Relaxed structures: Fm-3m K2PdCl6(111) on P63/mmc MoTe2(0001)

1 cell of K2PdCl6(111) on 4 of MoTe2(0001), with [1-10] along [11-20]; the film is strained by +4.2% and +4.2% in the plane and −2.9% along its normal. The learned potential PET-MAD placed the film on the substrate, for up to three pairs of terminations. DFT then relaxed up to 6 Å on each side of the interface, with the rest of the substrate held and the rest of the film rigid, and the same atoms of each slab alone.

The strained slab of Fm-3m K2PdCl6(111) alone (24 Cl, 8 K and 4 Pd atoms), relaxed in r2SCAN+rVV10:
36
Lattice="7.0916 0 0 -3.5458 6.1415 0 0 0 32" pbc="T T F"
Cl -0.16 6.117 6.543
Cl 0.05 0.185 6.553
Cl 1.898 2.968 6.552
K -1.756 3.08 6.833
Pd 1.782 1.04 7.851
Cl 3.49 1.887 9.202
Cl 0.199 2.09 9.211
K 1.788 5.12 9.182
Cl -1.877 5.279 9.203
Cl 5.332 0.894 11.989
K 1.789 1.02 11.981
Cl 0.117 4.165 11.995
Cl 3.444 4.154 11.982
Pd 1.788 5.117 13.306
K -1.76 3.067 14.627
Cl 1.779 3.193 14.617
Cl 0.133 6.08 14.63
Cl 3.462 6.071 14.616
Cl -0.102 2.107 17.378
Cl 3.663 2.117 17.391
Cl -1.76 4.989 17.384
K 1.789 5.115 17.377
Pd -1.758 3.07 18.702
K 1.786 1.02 20.023
Cl 5.325 1.146 20.012
Cl -0.084 4.024 20.012
Cl 3.679 4.033 20.026
Cl 0.132 0.09 22.816
Cl 3.418 0.054 22.804
Cl 1.801 2.918 22.811
K -1.755 3.065 22.783
Pd 1.79 1.02 24.166
K 1.791 5.108 25.178
Cl 0.138 1.998 25.477
Cl 3.467 1.965 25.466
Cl -1.777 5.24 25.47
